Relaxed surfaces of NaMg2TaZr2N6 (Fddd)

Miller indices refer to the conventional cell with roughly a = 6.3 Å, b = 18.8 Å, c = 9.4 Å. A slab's termination, or an adsorbate's site, needn't be the most stable one. Unless it was free, the lattice is the bulk crystal's, which may come from another functional.

A (130) slab (20 Mg, 60 N, 10 Na, 10 Ta and 20 Zr atoms), relaxed in r2SCAN:
120
Lattice="9.301 0 0 0 13.2286 0 0 0 23.9769" pbc="T T F"
Na 7.076 6.518 7.157
Na 9.201 13.132 7.157
N 2.467 4.407 7.477
N 4.509 11.021 7.477
N 4.573 2.046 7.561
Mg 6.845 2.044 7.594
N 0.234 2.231 7.619
Mg 0.13 4.326 7.59
Zr 4.651 4.299 7.649
N 0.314 6.484 7.598
N 4.43 6.503 7.56
Mg 0.131 8.658 7.594
N 2.403 8.661 7.561
N 6.741 8.846 7.619
Zr 2.324 10.913 7.649
Mg 6.846 10.94 7.59
N 2.546 13.117 7.56
N 6.662 13.099 7.598
Zr 2.328 2.046 7.688
N 6.836 4.203 7.695
Zr 4.648 8.66 7.688
N 0.14 10.817 7.695
Ta 2.323 6.455 7.798
Ta 4.652 13.069 7.798
Ta 7.023 4.284 9.647
Ta 9.253 10.899 9.647
N 7.097 2.115 9.707
Zr 9.277 2.069 9.697
N 4.839 4.274 9.738
N 2.25 6.554 9.73
Zr 7 8.684 9.697
N 9.18 8.73 9.707
N 2.137 10.888 9.738
N 4.726 13.169 9.73
N 2.265 1.992 9.797
Mg 4.66 2.093 9.808
Na 2.304 4.263 9.816
N 9.058 4.281 9.801
N 7.086 6.424 9.823
Mg 4.744 6.47 9.777
Zr 9.237 6.496 9.802
N 4.71 8.607 9.797
Mg 2.316 8.707 9.808
Na 4.672 10.877 9.816
N 7.219 10.896 9.801
N 9.19 13.039 9.823
Mg 2.232 13.085 9.777
Zr 7.039 13.11 9.802
N 4.546 6.533 11.894
N 2.43 13.148 11.894
N 0.282 2.058 11.988
Ta 2.3 2.058 11.988
N 4.453 2.058 11.988
Na 7.003 2.058 11.988
Zr 4.684 4.273 11.96
Mg 9.298 4.253 11.984
N 6.815 4.351 11.986
N 0.16 6.379 11.991
Zr 2.291 6.458 12.017
Mg 6.979 6.477 11.993
N 2.522 8.672 11.988
Ta 4.676 8.672 11.988
N 6.693 8.672 11.988
Na 9.274 8.672 11.988
Zr 2.291 10.887 11.96
Mg 6.979 10.867 11.984
N 0.16 10.966 11.986
N 6.815 12.994 11.991
Zr 4.684 13.072 12.017
Mg 9.298 13.092 11.993
N 2.43 4.197 12.083
N 4.546 10.811 12.083
Mg 4.66 2.023 14.169
N 2.265 2.124 14.18
N 4.726 4.176 14.247
Zr 7.039 4.235 14.175
Mg 2.232 4.26 14.199
N 9.19 4.306 14.153
N 7.219 6.449 14.176
N 2.137 6.457 14.239
Na 4.672 6.468 14.161
Mg 2.316 8.638 14.169
N 4.71 8.738 14.18
N 2.25 10.79 14.247
Zr 9.237 10.849 14.175
Mg 4.744 10.874 14.199
N 7.086 10.92 14.153
Na 2.304 13.082 14.161
N 4.839 13.071 14.239
N 9.058 13.063 14.176
N 7.097 2.001 14.27
Zr 9.277 2.047 14.28
Ta 9.253 6.446 14.33
N 9.18 8.615 14.27
Zr 7 8.661 14.28
Ta 7.023 13.061 14.33
Ta 4.652 4.276 16.179
Ta 2.323 10.89 16.179
Zr 2.328 2.07 16.289
Zr 2.324 6.432 16.328
N 0.14 6.528 16.282
Zr 4.648 8.685 16.289
Zr 4.651 13.046 16.328
N 6.836 13.142 16.282
N 0.234 1.885 16.358
N 4.573 2.07 16.415
Mg 6.845 2.073 16.383
N 2.546 4.228 16.417
N 6.662 4.246 16.379
Mg 6.846 6.405 16.387
N 6.741 8.499 16.358
Mg 0.131 8.687 16.383
N 2.403 8.684 16.415
N 4.43 10.842 16.417
N 0.314 10.861 16.379
Mg 0.13 13.019 16.387
N 4.509 6.324 16.5
N 2.467 12.938 16.5
Na 9.201 4.213 16.82
Na 7.076 10.827 16.82

A (001) slab (12 Mg, 36 N, 6 Na, 6 Ta and 12 Zr atoms), relaxed in r2SCAN:
72
Lattice="6.2619 0 0 -3.131 9.3151 0 0 0 27.0801" pbc="T T F"
Na 0 0 7.077
N 1.565 4.658 7.479
N 4.517 1.529 7.573
N -1.386 7.787 7.573
Zr 0.017 3.093 7.746
Zr 3.114 6.222 7.746
Mg 3.1 3.108 7.767
Mg 0.031 6.207 7.767
Ta 3.131 0 7.866
N 1.602 1.562 7.896
N -1.565 4.658 7.935
N 1.529 7.753 7.896
N 3.131 0 9.816
N -0.094 3.084 9.835
N 3.225 6.232 9.835
Mg 4.694 1.533 9.95
Mg -1.563 7.782 9.95
Zr 1.499 1.565 10.04
Ta -1.565 4.658 10.005
Na 1.565 4.658 10.045
Zr 1.632 7.75 10.04
N 3.241 3.097 10.161
N -0.11 6.219 10.161
N 0 0 10.31
N -1.565 4.658 12.126
N 1.461 1.571 12.265
Zr 3.156 3.085 12.346
Zr -0.025 6.23 12.346
N 1.67 7.744 12.265
Ta 0 0 12.396
Na 3.131 0 12.352
N 4.79 1.572 12.508
Mg -0.001 3.122 12.458
Mg 3.131 6.193 12.458
N -1.659 7.743 12.508
N 1.565 4.658 12.589
N 0 0 14.491
Mg 1.566 1.536 14.622
N 3.037 3.086 14.573
N 0.094 6.229 14.573
Mg 1.565 7.779 14.622
Zr 4.672 1.573 14.734
Na -1.565 4.658 14.728
Ta 1.565 4.658 14.684
Zr -1.541 7.742 14.734
N 0.105 3.087 14.815
N 3.026 6.228 14.815
N 3.131 0 14.954
N 1.565 4.658 16.771
N 4.586 1.561 16.919
N -1.455 7.754 16.919
Na 0 0 17.035
Zr 0.067 3.093 17.04
Zr 3.064 6.222 17.04
Ta 3.131 0 17.075
Mg 3.133 3.124 17.13
Mg -0.002 6.191 17.13
N 1.659 1.574 17.245
N 1.472 7.741 17.245
N -1.565 4.658 17.264
N 3.131 0 19.145
N -0.036 3.095 19.184
Ta -1.565 4.658 19.214
N 3.167 6.22 19.184
Mg 4.728 1.549 19.313
Zr 1.548 1.565 19.334
Mg -1.597 7.766 19.313
Zr 1.583 7.75 19.334
N 3.31 3.129 19.507
N -0.179 6.186 19.507
N 0 0 19.602
Na 1.565 4.658 20.003

A (131) slab (12 Mg, 36 N, 6 Na, 6 Ta and 12 Zr atoms), relaxed in r2SCAN:
72
Lattice="5.6062 0 0 0.3606 12.1441 0 0 0 25.9738" pbc="T T F"
Na 2.586 10.654 7.119
N 1.231 0.651 7.646
Mg 0.382 2.534 7.677
N 5.107 4.497 7.676
Mg 4.278 6.471 7.675
N 3.558 8.474 7.658
N 4.186 1.834 8.525
N 2.557 5.739 8.589
Zr 1.77 7.916 8.612
N 0.686 9.785 8.602
Zr 5.678 11.896 8.667
Ta 3.582 3.794 8.766
Zr 2.433 0.93 9.317
N 5.47 7.076 9.303
Ta 4.5 9.063 9.262
N 1.712 3.068 9.373
Zr 0.739 5.033 9.379
N 3.77 11.026 9.407
N 4.377 4.256 10.443
N 2.763 8.282 10.371
N 0.602 0.059 10.485
Mg 1.724 10.216 10.514
Na 5.252 2.118 10.556
Mg 3.446 6.211 10.559
Mg 2.34 3.274 11.533
Na 0.64 7.386 11.465
Mg 4.53 11.418 11.479
N 3.114 1.207 11.595
N 1.523 5.271 11.599
N 5.279 9.44 11.552
Ta 1.454 0.433 12.534
Zr 5.234 4.53 12.531
Zr 3.547 8.606 12.503
N 2.482 10.618 12.454
N 0.473 2.451 12.607
N 4.173 6.468 12.561
Zr 4.203 1.669 13.443
N 3.357 3.748 13.367
Ta 2.377 5.765 13.439
N 5.624 11.875 13.413
N 1.709 7.724 13.52
Zr 0.644 9.736 13.471
N 2.307 0.928 14.375
Mg 1.49 2.924 14.44
N 0.716 4.992 14.379
N 4.519 8.902 14.422
Mg 5.267 6.925 14.494
Na 3.551 10.956 14.509
Na 4.184 4.081 15.418
Mg 0.745 12.132 15.415
N 5.06 1.942 15.531
N 3.228 6.139 15.489
Mg 2.467 8.127 15.46
N 1.428 10.06 15.602
Zr 3.091 1.166 16.594
N 2.119 3.13 16.6
N 0.421 7.316 16.567
Zr 1.398 5.269 16.657
Ta 5.297 9.28 16.712
N 4.328 11.267 16.67
Ta 0.248 2.405 17.207
Zr 4.12 6.446 17.306
N 1.273 0.46 17.385
N 5.25 4.364 17.449
N 3.505 8.557 17.372
Zr 2.421 10.427 17.361
N 4.33 1.701 18.298
Mg 3.449 3.664 18.297
N 2.6 5.548 18.328
N 0.634 9.868 18.316
Mg 5.52 11.871 18.299
Na 1.605 7.688 18.854

A (120) slab (16 Mg, 48 N, 8 Na, 8 Ta and 16 Zr atoms), relaxed in r2SCAN:
96
Lattice="9.301 0 0 4.6505 11.2242 0 0 0 25.1048" pbc="T T F"
N 6.592 1.656 7.449
N 2.408 1.239 7.484
Mg 9.601 1.322 7.541
Zr 4.564 1.285 7.635
Na 11.732 10.562 7.617
N 4.921 10.535 8.065
N 9.138 10.572 8.073
N 7.194 8.523 8.324
Ta 6.917 10.563 8.27
Mg 4.543 8.518 8.49
N 11.546 8.429 8.625
Zr 9.372 8.477 8.564
Na 4.57 4.258 8.911
N 9.26 6.31 8.877
Mg 11.675 6.354 8.944
N 4.813 6.523 8.918
Zr 6.914 6.426 8.972
Zr 7.04 2.182 9.335
N 7.258 4.287 9.285
N 9.237 2.149 9.414
N 2.057 4.272 9.36
Mg 2.233 2.142 9.544
Ta 9.331 4.396 9.505
N 4.685 1.985 9.662
N 6.852 11.144 10.118
Mg 9.508 11.044 10.166
N 11.737 11.051 10.218
Zr 13.827 11.102 10.202
N 9.503 8.905 10.604
Ta 11.677 8.888 10.588
Na 6.965 8.93 10.699
N 4.414 8.97 10.688
N 6.899 6.715 11.017
Zr 4.685 6.784 11.049
N 11.788 6.837 11.034
Mg 9.207 6.845 11.12
Zr 2.422 4.624 11.44
Mg 6.874 4.624 11.439
N 9.402 4.748 11.399
N 4.564 4.582 11.513
Ta 4.703 2.416 11.655
N 6.684 2.502 11.832
Na 9.238 2.483 11.818
N 2.547 2.476 11.867
N 4.555 0.381 12.164
N 0.156 0.264 12.343
Zr 2.309 0.358 12.274
Mg 6.946 0.353 12.283
Mg 4.68 9.367 12.822
Zr 9.318 9.361 12.831
N 11.47 9.455 12.762
N 7.071 9.339 12.941
N 9.079 7.244 13.238
N 4.942 7.218 13.273
Na 11.689 7.237 13.287
Ta 6.924 7.303 13.45
N 7.063 5.137 13.592
N 2.224 4.971 13.706
Mg 4.752 5.095 13.666
Zr 9.204 5.096 13.665
Mg 2.419 2.875 13.984
Zr 6.941 2.936 14.056
N 9.139 2.883 14.071
N 4.728 3.005 14.088
Na 4.661 0.79 14.406
N 7.212 0.75 14.416
N 2.123 0.814 14.501
Ta 9.25 0.832 14.517
Zr 11.751 9.842 14.903
N 4.54 9.893 14.887
Mg 6.769 9.9 14.939
N 9.425 9.8 14.986
N 6.941 7.735 15.443
Ta 2.295 5.324 15.6
Mg 9.394 7.578 15.56
N 9.569 5.448 15.745
N 11.69 7.571 15.691
N 4.368 5.433 15.819
Zr 4.586 7.537 15.77
Zr 4.712 3.294 16.133
N 6.813 3.196 16.187
N 2.366 3.409 16.228
Mg 9.253 3.366 16.161
Na 7.057 5.461 16.194
Zr 2.254 1.243 16.541
N 9.381 1.291 16.48
Mg 7.083 1.201 16.615
N 4.432 1.197 16.781
Ta 9.36 10.381 16.835
N 7.139 10.372 17.031
N 11.356 10.409 17.04
Zr 7.062 8.435 17.47
Na 4.545 10.382 17.487
Mg 11.326 8.397 17.564
N 9.219 8.481 17.621
N 5.035 8.064 17.656
